Relaxed structures: Fd-3m Si(110) on I-42d CuGaS2(103)

5 cells of Si(110) on 2 of CuGaS2(103), with [001] along [010]; the film is strained by −0.8% and −2.3% in the plane and +1.2% along its normal. The learned potential PET-MAD placed the film on the substrate, for up to three pairs of terminations. DFT then relaxed up to 6 Å on each side of the interface, with the rest of the substrate held and the rest of the film rigid, and the same atoms of each slab alone.

The interface (Cu32Ga32H10S64Si120), relaxed in r2SCAN+rVV10:
258
Lattice="5.3055 0 0 0 19.0472 0 0 0 60.48" pbc="T T F"
S 3.676 8.848 6.888
S 1.023 18.371 6.888
Cu 2.532 0.661 7.514
S 3.888 5.256 7.505
Cu 5.185 10.185 7.514
S 1.235 14.78 7.505
Cu 4.878 7.234 7.908
Cu 2.226 16.758 7.908
Ga 4.896 3.707 8.591
Ga 2.243 13.23 8.591
S 4.034 1.616 8.674
S 1.381 11.139 8.674
Ga 2.722 9.225 8.864
Ga 0.069 18.748 8.864
S 1.332 7.414 9.295
S 3.985 16.937 9.295
Cu 2.847 5.596 9.501
Cu 0.194 15.12 9.501
S 1.325 3.845 10.032
S 3.978 13.369 10.032
Cu 2.58 1.969 10.432
Cu 5.233 11.492 10.432
S 1.306 0.111 10.78
S 3.959 9.635 10.78
Ga 0.02 7.828 11.117
Ga 2.673 17.352 11.117
S 3.961 6.007 11.48
S 1.308 15.53 11.48
Ga 0.003 4.203 11.885
Ga 2.655 13.726 11.885
S 3.979 2.358 12.228
S 1.326 11.881 12.228
Cu 0 0.533 12.593
Cu 2.653 10.057 12.593
S 1.329 8.23 12.958
S 3.982 17.754 12.958
Cu 2.653 6.403 13.322
Cu 0 15.927 13.322
S 1.326 4.579 13.687
S 3.979 14.102 13.687
Ga 2.653 2.75 14.05
Ga 0 12.274 14.05
S 1.324 0.923 14.415
S 3.977 10.447 14.415
Ga 0 8.62 14.779
Ga 2.653 18.144 14.779
S 3.979 6.791 15.142
S 1.326 16.315 15.142
Cu 0 4.967 15.507
Cu 2.653 14.49 15.507
S 3.982 3.14 15.872
S 1.329 12.664 15.872
Cu 0 1.313 16.236
Cu 2.653 10.837 16.236
S 1.326 9.012 16.602
S 3.979 18.536 16.602
Ga 2.653 7.183 16.965
Ga 0 16.707 16.965
S 1.324 5.357 17.329
S 3.977 14.88 17.329
Ga 2.653 3.53 17.693
Ga 0 13.054 17.693
S 1.326 1.701 18.056
S 3.979 11.225 18.056
Cu 0 9.4 18.422
Cu 2.653 18.924 18.422
S 3.982 7.573 18.786
S 1.329 17.097 18.786
Cu 0 5.747 19.15
Cu 2.653 15.27 19.15
S 3.979 3.922 19.516
S 1.326 13.446 19.516
Ga 0 2.093 19.879
Ga 2.653 11.617 19.879
S 3.977 0.267 20.243
S 1.324 9.79 20.243
Ga 2.653 7.963 20.607
Ga 0 17.487 20.607
S 1.326 6.135 20.97
S 3.979 15.658 20.97
Cu 2.653 4.31 21.336
Cu 0 13.834 21.336
S 1.329 2.483 21.7
S 3.982 12.007 21.7
Cu 2.653 0.657 22.064
Cu 0 10.18 22.064
S 3.979 8.356 22.43
S 1.326 17.879 22.43
Ga 0 6.527 22.793
Ga 2.653 16.05 22.793
S 3.977 4.7 23.157
S 1.324 14.224 23.157
Ga 0 2.873 23.522
Ga 2.653 12.397 23.522
S 3.979 1.045 23.885
S 1.326 10.568 23.885
Cu 2.621 8.708 24.238
Cu 5.297 18.263 24.235
S 1.321 6.878 24.642
S 4.001 16.427 24.602
Cu 2.694 5.08 25.028
Cu 0.021 14.616 24.99
S 1.315 3.278 25.384
S 3.978 12.801 25.353
Ga 5.22 10.911 25.627
Ga 2.649 1.443 25.702
S 1.361 18.632 26.015
S 3.973 9.042 26.053
Ga 0.033 7.233 26.518
Ga 2.731 16.838 26.466
S 1.35 15.027 26.8
S 3.923 5.474 26.934
Cu 2.618 13.182 27.159
Cu 0.042 3.705 27.272
S 1.358 11.288 27.314
S 4.02 1.839 27.477
Cu 2.506 9.298 27.758
Cu 5.286 19.004 27.789
S 4 17.212 28.316
S 1.253 7.601 28.476
Ga 0.204 15.506 28.716
Ga 2.865 5.968 28.962
S 3.985 13.664 29.002
S 1.411 4.001 29.135
Ga 0.053 11.687 29.079
Ga 2.804 2.055 29.401
S 1.51 0.188 29.484
S 3.517 10.34 29.495
Si 4.258 6.104 30.993
Si 0.295 4.173 31.097
Si 0.422 7.914 31.126
Si 0.415 15.641 31.132
Si 4.3 2.249 31.22
Si 4.282 17.468 31.225
Si 0.296 0.325 31.254
Si 4.48 9.843 31.344
Si 4.448 13.693 31.269
Si 0.461 11.771 31.391
Si 1.67 4.189 33.047
Si 3.066 6.056 33.046
Si 1.673 0.358 33.148
Si 1.664 7.908 33.103
Si 3.032 13.739 33.119
Si 1.697 15.635 33.097
Si 3.034 17.523 33.15
Si 3.002 2.278 33.151
Si 3.038 9.786 33.161
Si 1.83 11.774 33.216
Si 0.393 4.168 35.04
Si 4.335 6.048 35.037
Si 0.369 0.361 35.08
Si 4.343 2.274 35.069
Si 0.396 7.928 35.075
Si 4.374 9.837 35.074
Si 0.393 11.767 35.064
Si 4.375 13.694 35.051
Si 0.395 15.601 35.051
Si 4.351 17.496 35.081
Si 1.705 0.34 37.004
Si 3.045 2.245 37.004
Si 1.705 4.149 37.004
Si 3.045 6.055 37.004
Si 1.705 7.959 37.004
Si 3.045 9.864 37.004
Si 1.705 11.768 37.004
Si 3.045 13.674 37.004
Si 1.705 15.578 37.004
Si 3.045 17.483 37.004
Si 0.393 0.341 38.946
Si 4.358 2.245 38.946
Si 0.393 4.15 38.946
Si 4.358 6.054 38.946
Si 0.393 7.959 38.946
Si 4.358 9.863 38.946
Si 0.393 11.769 38.946
Si 4.358 13.673 38.946
Si 0.393 15.578 38.946
Si 4.358 17.482 38.946
Si 1.705 0.34 40.889
Si 3.045 2.245 40.889
Si 1.705 4.149 40.889
Si 3.045 6.055 40.889
Si 1.705 7.959 40.889
Si 3.045 9.864 40.889
Si 1.705 11.768 40.889
Si 3.045 13.674 40.889
Si 1.705 15.578 40.889
Si 3.045 17.483 40.889
Si 0.393 0.341 42.832
Si 4.358 2.245 42.832
Si 0.393 4.15 42.832
Si 4.358 6.054 42.832
Si 0.393 7.959 42.832
Si 4.358 9.863 42.832
Si 0.393 11.769 42.832
Si 4.358 13.673 42.832
Si 0.393 15.578 42.832
Si 4.358 17.482 42.832
Si 1.705 0.34 44.775
Si 3.045 2.245 44.775
Si 1.705 4.149 44.775
Si 3.045 6.055 44.775
Si 1.705 7.959 44.775
Si 3.045 9.864 44.775
Si 1.705 11.768 44.775
Si 3.045 13.674 44.775
Si 1.705 15.578 44.775
Si 3.045 17.483 44.775
Si 0.393 0.341 46.718
Si 4.358 2.245 46.718
Si 0.393 4.15 46.718
Si 4.358 6.054 46.718
Si 0.393 7.959 46.718
Si 4.358 9.863 46.718
Si 0.393 11.769 46.718
Si 4.358 13.673 46.718
Si 0.393 15.578 46.718
Si 4.358 17.482 46.718
Si 1.706 0.345 48.652
Si 3.043 2.25 48.652
Si 1.706 4.154 48.652
Si 3.043 6.059 48.652
Si 1.706 7.964 48.652
Si 3.043 9.868 48.652
Si 1.706 11.773 48.652
Si 3.043 13.678 48.652
Si 1.706 15.583 48.652
Si 3.043 17.487 48.652
Si 0.394 0.347 50.588
Si 4.355 2.251 50.589
Si 0.394 4.157 50.588
Si 4.355 6.061 50.589
Si 0.394 7.966 50.588
Si 4.355 9.87 50.589
Si 0.394 11.776 50.588
Si 4.355 13.68 50.589
Si 0.394 15.585 50.588
Si 4.355 17.489 50.589
Si 1.708 0.351 52.522
Si 3.039 2.256 52.522
Si 1.708 4.16 52.522
Si 3.039 6.066 52.522
Si 1.708 7.97 52.522
Si 3.039 9.875 52.522
Si 1.708 11.779 52.522
Si 3.039 13.685 52.522
Si 1.708 15.589 52.522
Si 3.039 17.494 52.522
H 0.802 0.351 53.71
H 3.945 2.258 53.71
H 0.802 4.161 53.71
H 3.945 6.068 53.71
H 0.802 7.97 53.71
H 3.945 9.877 53.71
H 0.802 11.78 53.71
H 3.945 13.687 53.71
H 0.802 15.589 53.71
H 3.945 17.496 53.71

The strained slab of Fd-3m Si(110) alone (H10Si120), relaxed in r2SCAN+rVV10:
130
Lattice="5.3055 0 0 0 19.0472 0 0 0 35.84" pbc="T T F"
Si 4.176 2.208 6.515
Si 4.176 6.018 6.515
Si 4.176 9.827 6.515
Si 4.176 13.636 6.515
Si 4.176 17.446 6.516
Si 5.289 0.303 7.26
Si 5.289 4.113 7.26
Si 5.289 7.922 7.26
Si 5.289 11.732 7.26
Si 5.289 15.541 7.26
Si 3.106 2.204 8.649
Si 3.106 6.014 8.649
Si 3.106 9.823 8.649
Si 3.106 13.632 8.649
Si 3.106 17.442 8.65
Si 1.752 0.3 8.747
Si 1.752 4.109 8.747
Si 1.752 7.918 8.747
Si 1.752 11.728 8.747
Si 1.752 15.537 8.747
Si 4.367 2.203 10.648
Si 4.367 6.012 10.648
Si 4.367 9.822 10.648
Si 4.367 13.631 10.648
Si 4.367 17.441 10.648
Si 0.413 0.298 10.684
Si 0.413 4.107 10.684
Si 0.413 7.917 10.684
Si 0.413 11.726 10.684
Si 0.413 15.536 10.684
Si 1.736 0.294 12.615
Si 3.076 2.2 12.615
Si 1.736 4.104 12.615
Si 3.076 6.009 12.615
Si 1.736 7.913 12.615
Si 3.076 9.819 12.615
Si 1.736 11.723 12.615
Si 3.076 13.628 12.615
Si 1.736 15.532 12.615
Si 3.076 17.438 12.615
Si 0.424 0.295 14.557
Si 4.389 2.199 14.558
Si 0.424 4.105 14.557
Si 4.389 6.009 14.558
Si 0.424 7.914 14.557
Si 4.389 9.818 14.558
Si 0.424 11.723 14.557
Si 4.389 13.627 14.558
Si 0.424 15.533 14.557
Si 4.389 17.437 14.558
Si 1.736 0.294 16.5
Si 3.076 2.2 16.5
Si 1.736 4.104 16.5
Si 3.076 6.009 16.5
Si 1.736 7.913 16.5
Si 3.076 9.819 16.5
Si 1.736 11.723 16.5
Si 3.076 13.628 16.5
Si 1.736 15.532 16.5
Si 3.076 17.438 16.5
Si 0.424 0.295 18.443
Si 4.389 2.199 18.443
Si 0.424 4.105 18.443
Si 4.389 6.009 18.443
Si 0.424 7.914 18.443
Si 4.389 9.818 18.443
Si 0.424 11.723 18.443
Si 4.389 13.627 18.443
Si 0.424 15.533 18.443
Si 4.389 17.437 18.443
Si 1.736 0.294 20.386
Si 3.076 2.2 20.386
Si 1.736 4.104 20.386
Si 3.076 6.009 20.386
Si 1.736 7.913 20.386
Si 3.076 9.819 20.386
Si 1.736 11.723 20.386
Si 3.076 13.628 20.386
Si 1.736 15.532 20.386
Si 3.076 17.438 20.386
Si 0.424 0.295 22.329
Si 4.389 2.199 22.329
Si 0.424 4.105 22.329
Si 4.389 6.009 22.329
Si 0.424 7.914 22.329
Si 4.389 9.818 22.329
Si 0.424 11.723 22.329
Si 4.389 13.627 22.329
Si 0.424 15.533 22.329
Si 4.389 17.437 22.329
Si 1.737 0.299 24.264
Si 3.074 2.204 24.264
Si 1.737 4.109 24.264
Si 3.074 6.014 24.264
Si 1.737 7.918 24.264
Si 3.074 9.823 24.264
Si 1.737 11.728 24.264
Si 3.074 13.632 24.264
Si 1.737 15.537 24.264
Si 3.074 17.442 24.264
Si 0.425 0.302 26.199
Si 4.386 2.206 26.2
Si 0.425 4.111 26.199
Si 4.386 6.015 26.2
Si 0.425 7.921 26.199
Si 4.386 9.825 26.2
Si 0.425 11.73 26.199
Si 4.386 13.634 26.2
Si 0.425 15.54 26.199
Si 4.386 17.444 26.2
Si 1.739 0.305 28.133
Si 3.071 2.211 28.133
Si 1.739 4.115 28.133
Si 3.071 6.02 28.133
Si 1.739 7.924 28.133
Si 3.071 9.83 28.133
Si 1.739 11.734 28.133
Si 3.071 13.639 28.133
Si 1.739 15.543 28.133
Si 3.071 17.449 28.133
H 0.833 0.306 29.321
H 3.976 2.213 29.321
H 0.833 4.115 29.321
H 3.976 6.022 29.321
H 0.833 7.925 29.321
H 3.976 9.832 29.321
H 0.833 11.734 29.321
H 3.976 13.641 29.321
H 0.833 15.543 29.321
H 3.976 17.451 29.321

The interface (Cu32Ga32H10S64Si120), relaxed in r2SCAN+rVV10:
258
Lattice="5.3055 0 0 0 19.0472 0 0 0 60.48" pbc="T T F"
S 3.842 0.803 6.753
S 1.189 10.327 6.753
S 1.322 6.67 7.572
S 3.975 16.194 7.572
Ga 2.185 8.774 7.767
Ga 4.838 18.298 7.767
S 1.344 3.039 8.478
S 3.997 12.563 8.478
Cu 2.83 1.152 8.719
Ga 2.302 5.022 8.674
Cu 0.177 10.675 8.719
Ga 4.955 14.546 8.674
S 3.956 8.917 9.204
S 1.304 18.44 9.204
Cu 0.097 7.101 9.478
Cu 2.75 16.625 9.478
S 4.076 5.278 9.998
S 1.424 14.801 9.998
Ga 0.002 3.321 10.278
Ga 2.654 12.845 10.278
S 3.947 1.549 10.685
S 1.295 11.072 10.685
Ga 2.679 9.28 11.056
Ga 0.026 18.803 11.056
S 1.323 7.458 11.398
S 3.976 16.982 11.398
Cu 2.633 5.607 11.751
Cu 5.286 15.131 11.751
S 1.314 3.783 12.135
S 3.967 13.306 12.135
Cu 2.653 1.97 12.51
Cu 0 11.493 12.51
S 1.326 0.145 12.875
S 3.979 9.669 12.875
Ga 0 7.84 13.238
Ga 2.653 17.364 13.238
S 3.977 6.013 13.602
S 1.324 15.537 13.602
Ga 0 4.187 13.967
Ga 2.653 13.71 13.967
S 3.979 2.358 14.33
S 1.326 11.881 14.33
Cu 0 0.533 14.695
Cu 2.653 10.057 14.695
S 1.329 8.23 15.06
S 3.982 17.754 15.06
Cu 2.653 6.403 15.424
Cu 0 15.927 15.424
S 1.326 4.579 15.79
S 3.979 14.102 15.79
Ga 2.653 2.75 16.152
Ga 0 12.274 16.152
S 1.324 0.923 16.517
S 3.977 10.447 16.517
Ga 0 8.62 16.881
Ga 2.653 18.144 16.881
S 3.979 6.791 17.244
S 1.326 16.315 17.244
Cu 0 4.967 17.61
Cu 2.653 14.49 17.61
S 3.982 3.14 17.974
S 1.329 12.664 17.974
Cu 0 1.313 18.338
Cu 2.653 10.837 18.338
S 1.326 9.012 18.704
S 3.979 18.536 18.704
Ga 2.653 7.183 19.067
Ga 0 16.707 19.067
S 1.324 5.357 19.431
S 3.977 14.88 19.431
Ga 2.653 3.53 19.795
Ga 0 13.054 19.795
S 1.326 1.701 20.158
S 3.979 11.225 20.158
Cu 0 9.4 20.524
Cu 2.653 18.924 20.524
S 3.982 7.573 20.888
S 1.329 17.097 20.888
Cu 0 5.747 21.252
Cu 2.653 15.27 21.252
S 3.979 3.922 21.618
S 1.326 13.446 21.618
Ga 0 2.093 21.981
Ga 2.653 11.617 21.981
S 3.977 0.267 22.345
S 1.324 9.79 22.345
Ga 2.653 7.963 22.709
Ga 0 17.487 22.709
S 1.326 6.135 23.072
S 3.979 15.658 23.072
Cu 2.653 4.31 23.438
Cu 0 13.834 23.438
S 1.329 2.483 23.802
S 3.982 12.007 23.802
Cu 2.653 0.657 24.167
Cu 0 10.18 24.167
S 4.011 8.351 24.491
S 1.335 17.863 24.541
Ga 0.027 6.531 24.915
Ga 2.682 16.037 24.955
S 3.962 4.73 25.279
S 1.313 14.24 25.31
Ga 5.254 2.884 25.565
Ga 2.657 12.41 25.629
S 3.985 1.012 25.968
S 1.315 10.587 25.963
Cu 2.628 8.749 26.224
Cu 5.26 18.192 26.345
S 1.376 6.918 26.709
S 3.991 16.377 26.84
Cu 2.742 5.145 27.184
S 1.377 3.308 27.285
Cu 0.13 14.625 27.26
S 4 12.822 27.44
Ga 2.495 1.401 27.68
Ga 5.238 10.939 27.775
S 3.936 9.083 28.04
S 1.41 18.498 28.088
Ga 0.25 7.5 28.645
Cu 0.021 3.825 28.947
Ga 2.902 16.854 28.859
S 4.018 5.727 29.046
S 1.421 15.028 29.139
S 4.004 1.854 29.307
Cu 2.73 13.109 29.344
Cu 5.019 18.849 29.435
S 1.436 11.178 29.488
Cu 2.311 8.926 29.823
Si 4.304 17.1 30.967
Si 4.208 13.297 31.067
Si 0.331 15.154 31.09
Si 0.686 3.881 31.171
Si 4.658 5.792 31.234
Si 0.599 7.836 31.178
Si 4.135 9.396 31.272
Si 0.154 11.346 31.276
Si 4.511 2.1 31.462
Si 0.155 0.014 31.685
Si 1.698 15.226 33.049
Si 3.143 5.796 33.085
Si 1.672 11.414 33.12
Si 3.052 13.323 33.093
Si 3.117 17.105 33.051
Si 3.018 1.956 33.231
Si 1.77 3.904 33.198
Si 1.752 7.658 33.218
Si 1.808 19.005 33.248
Si 3.069 9.547 33.297
Si 4.423 1.929 35.11
Si 0.435 3.864 35.115
Si 4.375 5.749 35.091
Si 0.418 7.631 35.126
Si 0.424 11.473 35.101
Si 4.346 13.353 35.076
Si 0.434 15.237 35.06
Si 4.386 17.125 35.064
Si 0.414 19.035 35.136
Si 4.417 9.558 35.168
Si 1.738 0.019 37.049
Si 3.079 1.925 37.049
Si 1.738 3.829 37.049
Si 3.079 5.734 37.049
Si 1.738 7.638 37.049
Si 3.079 9.544 37.049
Si 1.738 11.448 37.049
Si 3.079 13.353 37.049
Si 1.738 15.257 37.049
Si 3.079 17.163 37.049
Si 0.426 0.02 38.992
Si 4.391 1.924 38.992
Si 0.426 3.83 38.992
Si 4.391 5.734 38.992
Si 0.426 7.639 38.992
Si 4.391 9.543 38.992
Si 0.426 11.448 38.992
Si 4.391 13.352 38.992
Si 0.426 15.258 38.992
Si 4.391 17.162 38.992
Si 1.738 0.019 40.935
Si 3.079 1.925 40.935
Si 1.738 3.829 40.935
Si 3.079 5.734 40.935
Si 1.738 7.638 40.935
Si 3.079 9.544 40.935
Si 1.738 11.448 40.935
Si 3.079 13.353 40.935
Si 1.738 15.257 40.935
Si 3.079 17.163 40.935
Si 0.426 0.02 42.878
Si 4.391 1.924 42.878
Si 0.426 3.83 42.878
Si 4.391 5.734 42.878
Si 0.426 7.639 42.878
Si 4.391 9.543 42.878
Si 0.426 11.448 42.878
Si 4.391 13.352 42.878
Si 0.426 15.258 42.878
Si 4.391 17.162 42.878
Si 1.738 0.019 44.82
Si 3.079 1.925 44.82
Si 1.738 3.829 44.82
Si 3.079 5.734 44.82
Si 1.738 7.638 44.82
Si 3.079 9.544 44.82
Si 1.738 11.448 44.82
Si 3.079 13.353 44.82
Si 1.738 15.257 44.82
Si 3.079 17.163 44.82
Si 0.426 0.02 46.763
Si 4.391 1.924 46.763
Si 0.426 3.83 46.763
Si 4.391 5.734 46.763
Si 0.426 7.639 46.763
Si 4.391 9.543 46.763
Si 0.426 11.448 46.763
Si 4.391 13.352 46.763
Si 0.426 15.258 46.763
Si 4.391 17.162 46.763
Si 1.74 0.025 48.698
Si 3.076 1.929 48.698
Si 1.74 3.834 48.698
Si 3.076 5.739 48.698
Si 1.74 7.643 48.698
Si 3.076 9.548 48.698
Si 1.74 11.453 48.698
Si 3.076 13.358 48.698
Si 1.74 15.262 48.698
Si 3.076 17.167 48.698
Si 0.427 0.027 50.634
Si 4.389 1.931 50.634
Si 0.427 3.836 50.634
Si 4.389 5.74 50.634
Si 0.427 7.646 50.634
Si 4.389 9.55 50.634
Si 0.427 11.455 50.634
Si 4.389 13.359 50.634
Si 0.427 15.265 50.634
Si 4.389 17.169 50.634
Si 1.741 0.031 52.567
Si 3.073 1.936 52.567
Si 1.741 3.84 52.567
Si 3.073 5.745 52.567
Si 1.741 7.649 52.567
Si 3.073 9.555 52.567
Si 1.741 11.459 52.567
Si 3.073 13.364 52.567
Si 1.741 15.268 52.567
Si 3.073 17.174 52.567
H 0.836 0.031 53.755
H 3.978 1.938 53.756
H 0.836 3.84 53.755
H 3.978 5.747 53.756
H 0.836 7.65 53.755
H 3.978 9.557 53.756
H 0.836 11.459 53.755
H 3.978 13.366 53.756
H 0.836 15.269 53.755
H 3.978 17.176 53.756
